Computed properties of Ca3Fe2CuO8 (Pmmm)

Ca3Fe2CuO8 was built from Sr3Fe2CuO8 (Pmm2; itself a constructed crystal) by replacing Sr by Ca.

The geometry is from r2SCAN (VASP, 520 eV cutoff) under symmetry constraints. Single-point runs followed with the hybrid HSE06 (VASP). Values from PBEsol (Quantum ESPRESSO) follow a separate relaxation.

Computing times, on virtual CPUs of a shared AMD EPYC server
Method | k-points | One run
r2SCAN (VASP) | 8×3×8 | not given
PBEsol (Quantum ESPRESSO) | 8×3×8 | 3 min on 16 CPUs
HSE06 (VASP) | 4×2×5 | not given
One run is the wall time to compute the 14-atom cell from scratch, at fixed geometry with those k-points, plus any analysis of its bands, orbitals and charges, which differs between methods.

A machine-learned potential finds that this structure, once disturbed, distorts and gains at least 28 meV per atom. r2SCAN tends to overstate a metal's moments. The density of states is a broadened average over interpolated bands, and can be 20% or more from the value at the Fermi level itself. The spins were started parallel, and another order may lie lower.

The crystal is orthorhombic (Pmmm). Its primitive cell in extended XYZ format, in Å:
14
Lattice="3.8089 0 0 0 11.3499 0 0 0 3.6567" pbc="T T T"
O 0 5.675 1.849
O 1.904 0 1.849
O 0 1.879 1.849
O 0 9.471 1.849
O 1.904 1.921 0.02
O 1.904 9.428 0.02
O 1.904 3.823 1.849
O 1.904 7.527 1.849
Fe 1.904 1.905 1.849
Fe 1.904 9.444 1.849
Cu 1.904 5.675 1.849
Ca 0 0 0.02
Ca 0 3.658 0.02
Ca 0 7.692 0.02

Property | r2SCAN | HSE06 | PBEsol
Formation energy (eV/atom) | −2.161 | n/a | −1.994
Spin moment per atom (μB) | 0.55 | 0.61 | 0.48
Volume per atom (Å³) | 11.29 | n/a | 10.95
Density of states within 0.4 eV of E_F (states/eV per atom) | 0.18 | n/a | 0.24

It has no band gap in r2SCAN, and the states at the Fermi level are mainly Fe d and O p. PBEsol+DMFT in the program w2dynamics has no result, as it moved more charge than its fixed density allows.

At 0 K, the machine-learned potential CHGNet 0.3.0 finds it unstable against strain.